Relaxed surfaces of V6Ni20ZnGa (P21/m)

Miller indices refer to the conventional cell with roughly a = 7.1 Å, b = 6.9 Å, c = 12.7 Å, beta = 98.2°. A slab's termination, or an adsorbate's site, needn't be the most stable one. Unless it was free, the lattice is the bulk crystal's, which may come from another functional.

A (001) slab (2 Ga, 40 Ni, 12 V and 2 Zn atoms), relaxed in RPBE:
56
Lattice="7.0627 0 0 0 7.2157 0 0 0 25.6573" pbc="T T F"
Ga 1.766 1.803 7.116
Zn 5.297 5.411 7.164
Ni 0.025 0.015 7.475
Ni 3.506 0.015 7.475
Ni 5.297 1.807 7.499
Ni 0.029 3.592 7.475
Ni 3.502 3.592 7.475
Ni 1.766 5.414 7.488
V 5.297 0.08 9.202
Ni 0.09 1.804 9.19
Ni 3.441 1.804 9.19
V 5.297 3.527 9.202
V 1.766 3.69 9.212
Ni 3.618 5.412 9.171
Ni 6.976 5.412 9.171
V 1.766 7.133 9.211
Ni 1.766 1.804 11.046
Ni 5.297 1.804 10.998
Ni 0 3.61 11.011
Ni 3.531 3.61 11.011
Ni 1.766 5.412 11.001
Ni 5.297 5.412 11.03
Ni 0.001 7.214 11.011
Ni 3.53 7.214 11.011
Ni 5.297 0.009 12.827
V 0.007 1.804 12.828
V 3.524 1.804 12.828
Ni 1.766 3.617 12.831
Ni 5.297 3.598 12.827
V 3.538 5.412 12.83
V 7.056 5.412 12.83
Ni 1.766 7.206 12.831
Ni 3.532 0.002 14.646
Ni 7.062 0.002 14.646
Ni 1.766 1.804 14.628
Ni 0 3.606 14.646
Ni 3.532 3.606 14.646
Ni 5.297 5.412 14.612
Ni 5.297 1.804 14.656
Ni 1.766 5.412 14.66
V 5.297 0.083 16.446
V 5.297 3.526 16.445
Ni 0.087 1.804 16.486
Ni 3.445 1.804 16.486
V 1.766 3.688 16.456
Ni 3.622 5.412 16.468
Ni 6.972 5.412 16.468
V 1.766 7.136 16.455
Ni 5.297 1.801 18.17
Ni 3.561 3.623 18.183
Ni 7.033 3.623 18.183
Ni 1.766 5.409 18.158
Ni 3.557 7.201 18.183
Ni 7.037 7.201 18.183
Zn 1.766 1.805 18.494
Ga 5.297 5.413 18.542

A (001) slab with O added as an adsorbate (2 Ga, 40 Ni, 1 O, 12 V and 2 Zn atoms), relaxed in RPBE with the first 40 atoms held:
57
Lattice="7.0627 0 0 0 7.2157 0 0 0 25.6573" pbc="T T F"
Ga 1.766 1.803 5.866
Zn 5.297 5.411 5.914
Ni 0.025 0.015 6.225
Ni 3.506 0.015 6.225
Ni 5.297 1.807 6.249
Ni 0.029 3.592 6.225
Ni 3.502 3.592 6.225
Ni 1.766 5.414 6.238
Ni 0.09 1.804 7.94
Ni 3.441 1.804 7.94
Ni 3.618 5.412 7.921
Ni 6.976 5.412 7.921
V 5.297 0.08 7.952
V 5.297 3.527 7.952
V 1.766 3.69 7.962
V 1.766 7.133 7.961
Ni 5.297 1.804 9.748
Ni 1.766 1.804 9.796
Ni 0 3.61 9.761
Ni 3.531 3.61 9.761
Ni 1.766 5.412 9.751
Ni 5.297 5.412 9.78
Ni 0.001 7.214 9.761
Ni 3.53 7.214 9.761
Ni 5.297 0.009 11.577
V 0.007 1.804 11.578
V 3.524 1.804 11.578
Ni 1.766 3.617 11.581
Ni 5.297 3.598 11.577
V 3.538 5.412 11.58
V 7.056 5.412 11.58
Ni 1.766 7.206 11.581
Ni 3.532 0.002 13.396
Ni 7.062 0.002 13.396
Ni 1.766 1.804 13.378
Ni 5.297 1.804 13.406
Ni 0 3.606 13.396
Ni 3.532 3.606 13.396
Ni 1.766 5.412 13.41
Ni 5.297 5.412 13.362
Ni 3.456 1.804 15.142
V 5.309 0.072 15.162
V 5.309 3.536 15.162
V 1.766 3.704 15.191
Ni 6.974 5.412 15.203
V 1.766 7.12 15.191
Ni 0.079 1.804 15.296
Ni 3.632 5.412 15.299
Ni 7.012 3.67 16.933
Ni 1.773 5.411 16.913
Ni 7.013 7.153 16.933
Ni 3.564 0.084 16.988
Ni 5.296 1.804 16.978
Ni 3.564 3.524 16.988
Zn 1.662 1.804 17.263
Ga 5.247 5.412 17.284
O 3.673 1.804 18.004

A (001) slab with O added as an adsorbate (2 Ga, 40 Ni, 1 O, 12 V and 2 Zn atoms), relaxed in RPBE with the first 40 atoms held:
57
Lattice="7.0627 0 0 0 7.2157 0 0 0 25.6573" pbc="T T F"
Ga 1.766 1.803 5.866
Zn 5.297 5.411 5.914
Ni 0.025 0.015 6.225
Ni 3.506 0.015 6.225
Ni 5.297 1.807 6.249
Ni 0.029 3.592 6.225
Ni 3.502 3.592 6.225
Ni 1.766 5.414 6.238
Ni 0.09 1.804 7.94
Ni 3.441 1.804 7.94
Ni 3.618 5.412 7.921
Ni 6.976 5.412 7.921
V 5.297 0.08 7.952
V 5.297 3.527 7.952
V 1.766 3.69 7.962
V 1.766 7.133 7.961
Ni 5.297 1.804 9.748
Ni 1.766 1.804 9.796
Ni 0 3.61 9.761
Ni 3.531 3.61 9.761
Ni 1.766 5.412 9.751
Ni 5.297 5.412 9.78
Ni 0.001 7.214 9.761
Ni 3.53 7.214 9.761
Ni 5.297 0.009 11.577
V 0.007 1.804 11.578
V 3.524 1.804 11.578
Ni 1.766 3.617 11.581
Ni 5.297 3.598 11.577
V 3.538 5.412 11.58
V 7.056 5.412 11.58
Ni 1.766 7.206 11.581
Ni 3.532 0.002 13.396
Ni 7.062 0.002 13.396
Ni 1.766 1.804 13.378
Ni 5.297 1.804 13.406
Ni 0 3.606 13.396
Ni 3.532 3.606 13.396
Ni 1.766 5.412 13.41
Ni 5.297 5.412 13.362
V 5.297 0.058 15.166
Ni 0.08 1.783 15.224
Ni 3.452 1.783 15.224
V 5.297 3.538 15.177
V 1.766 3.667 15.198
Ni 3.612 5.423 15.196
Ni 6.982 5.423 15.196
V 1.766 7.184 15.305
Ni 5.297 1.848 16.908
Ni 3.604 3.617 16.899
Ni 6.99 3.617 16.899
Ni 1.766 5.28 16.968
Ni 3.757 7.178 17.037
Ni 6.837 7.178 17.037
O 1.766 0.006 17.27
Ga 5.297 5.323 17.305
Zn 1.766 2.095 17.383

A (001) slab with O added as an adsorbate (2 Ga, 40 Ni, 1 O, 12 V and 2 Zn atoms), relaxed in RPBE with the first 40 atoms held:
57
Lattice="7.0627 0 0 0 7.2157 0 0 0 25.6573" pbc="T T F"
Ga 1.766 1.803 5.866
Zn 5.297 5.411 5.914
Ni 0.025 0.015 6.225
Ni 3.506 0.015 6.225
Ni 5.297 1.807 6.249
Ni 0.029 3.592 6.225
Ni 3.502 3.592 6.225
Ni 1.766 5.414 6.238
Ni 0.09 1.804 7.94
Ni 3.441 1.804 7.94
Ni 3.618 5.412 7.921
Ni 6.976 5.412 7.921
V 5.297 0.08 7.952
V 5.297 3.527 7.952
V 1.766 3.69 7.962
V 1.766 7.133 7.961
Ni 5.297 1.804 9.748
Ni 1.766 1.804 9.796
Ni 0 3.61 9.761
Ni 3.531 3.61 9.761
Ni 1.766 5.412 9.751
Ni 5.297 5.412 9.78
Ni 0.001 7.214 9.761
Ni 3.53 7.214 9.761
Ni 5.297 0.009 11.577
V 0.007 1.804 11.578
V 3.524 1.804 11.578
Ni 1.766 3.617 11.581
Ni 5.297 3.598 11.577
V 3.538 5.412 11.58
V 7.056 5.412 11.58
Ni 1.766 7.206 11.581
Ni 3.532 0.002 13.396
Ni 7.062 0.002 13.396
Ni 1.766 1.804 13.378
Ni 5.297 1.804 13.406
Ni 0 3.606 13.396
Ni 3.532 3.606 13.396
Ni 1.766 5.412 13.41
Ni 5.297 5.412 13.362
Ni 3.62 5.412 15.149
V 5.286 0.088 15.199
Ni 0.077 1.804 15.226
V 5.286 3.52 15.199
V 1.757 3.669 15.167
Ni 7.009 5.412 15.226
V 1.757 7.155 15.167
Ni 3.432 1.804 15.298
Ni 7.028 0.015 16.925
Ni 5.27 1.804 16.92
Ni 7.027 3.593 16.925
Ni 3.5 3.687 16.998
Ni 1.754 5.412 16.96
Ni 3.5 7.136 16.998
Zn 1.759 1.804 17.239
Ga 5.39 5.412 17.296
O 3.3 5.412 18.027

A (001) slab with CO added as an adsorbate (1 C, 2 Ga, 40 Ni, 1 O, 12 V and 2 Zn atoms), relaxed in RPBE with the first 40 atoms held:
58
Lattice="7.0627 0 0 0 7.2157 0 0 0 25.6573" pbc="T T F"
Ga 1.766 1.803 5.866
Zn 5.297 5.411 5.914
Ni 0.025 0.015 6.225
Ni 3.506 0.015 6.225
Ni 5.297 1.807 6.249
Ni 0.029 3.592 6.225
Ni 3.502 3.592 6.225
Ni 1.766 5.414 6.238
Ni 0.09 1.804 7.94
Ni 3.441 1.804 7.94
Ni 3.618 5.412 7.921
Ni 6.976 5.412 7.921
V 5.297 0.08 7.952
V 5.297 3.527 7.952
V 1.766 3.69 7.962
V 1.766 7.133 7.961
Ni 5.297 1.804 9.748
Ni 1.766 1.804 9.796
Ni 0 3.61 9.761
Ni 3.531 3.61 9.761
Ni 1.766 5.412 9.751
Ni 5.297 5.412 9.78
Ni 0.001 7.214 9.761
Ni 3.53 7.214 9.761
Ni 5.297 0.009 11.577
V 0.007 1.804 11.578
V 3.524 1.804 11.578
Ni 1.766 3.617 11.581
Ni 5.297 3.598 11.577
V 3.538 5.412 11.58
V 7.056 5.412 11.58
Ni 1.766 7.206 11.581
Ni 3.532 0.002 13.396
Ni 7.062 0.002 13.396
Ni 1.766 1.804 13.378
Ni 5.297 1.804 13.406
Ni 0 3.606 13.396
Ni 3.532 3.606 13.396
Ni 1.766 5.412 13.41
Ni 5.297 5.412 13.362
V 5.304 0.09 15.212
Ni 0.082 1.81 15.23
Ni 3.437 1.755 15.247
V 5.285 3.534 15.2
V 1.77 3.68 15.21
Ni 3.605 5.441 15.195
Ni 7.004 5.42 15.219
V 1.75 7.147 15.17
Ni 7.025 0.017 16.933
Ni 5.278 1.798 16.926
Ni 3.559 3.631 16.906
Ni 7.022 3.621 16.928
Ni 1.742 5.474 16.999
Ni 3.452 7.191 17.071
Zn 1.764 1.874 17.25
Ga 5.312 5.427 17.255
C 2.57 6.338 18.536
O 2.51 6.241 19.707

A (001) slab with CO added as an adsorbate (1 C, 2 Ga, 40 Ni, 1 O, 12 V and 2 Zn atoms), relaxed in RPBE with the first 40 atoms held:
58
Lattice="7.0627 0 0 0 7.2157 0 0 0 25.6573" pbc="T T F"
Ga 1.766 1.803 5.866
Zn 5.297 5.411 5.914
Ni 0.025 0.015 6.225
Ni 3.506 0.015 6.225
Ni 5.297 1.807 6.249
Ni 0.029 3.592 6.225
Ni 3.502 3.592 6.225
Ni 1.766 5.414 6.238
Ni 0.09 1.804 7.94
Ni 3.441 1.804 7.94
Ni 3.618 5.412 7.921
Ni 6.976 5.412 7.921
V 5.297 0.08 7.952
V 5.297 3.527 7.952
V 1.766 3.69 7.962
V 1.766 7.133 7.961
Ni 5.297 1.804 9.748
Ni 1.766 1.804 9.796
Ni 0 3.61 9.761
Ni 3.531 3.61 9.761
Ni 1.766 5.412 9.751
Ni 5.297 5.412 9.78
Ni 0.001 7.214 9.761
Ni 3.53 7.214 9.761
Ni 5.297 0.009 11.577
V 0.007 1.804 11.578
V 3.524 1.804 11.578
Ni 1.766 3.617 11.581
Ni 5.297 3.598 11.577
V 3.538 5.412 11.58
V 7.056 5.412 11.58
Ni 1.766 7.206 11.581
Ni 3.532 0.002 13.396
Ni 7.062 0.002 13.396
Ni 1.766 1.804 13.378
Ni 5.297 1.804 13.406
Ni 0 3.606 13.396
Ni 3.532 3.606 13.396
Ni 1.766 5.412 13.41
Ni 5.297 5.412 13.362
V 5.297 0.075 15.209
Ni 0.083 1.804 15.235
Ni 3.448 1.804 15.235
V 5.297 3.534 15.208
V 1.766 3.673 15.182
Ni 3.579 5.413 15.219
Ni 7.015 5.413 15.219
V 1.766 7.151 15.181
Ni 5.297 1.805 16.918
Ni 3.546 3.616 16.931
Ni 7.048 3.616 16.931
Ni 3.545 7.21 16.932
Ni 7.049 7.21 16.932
Ni 1.766 5.413 17.071
Zn 1.766 1.807 17.234
Ga 5.297 5.412 17.262
C 1.766 5.427 18.841
O 1.766 5.434 20.002
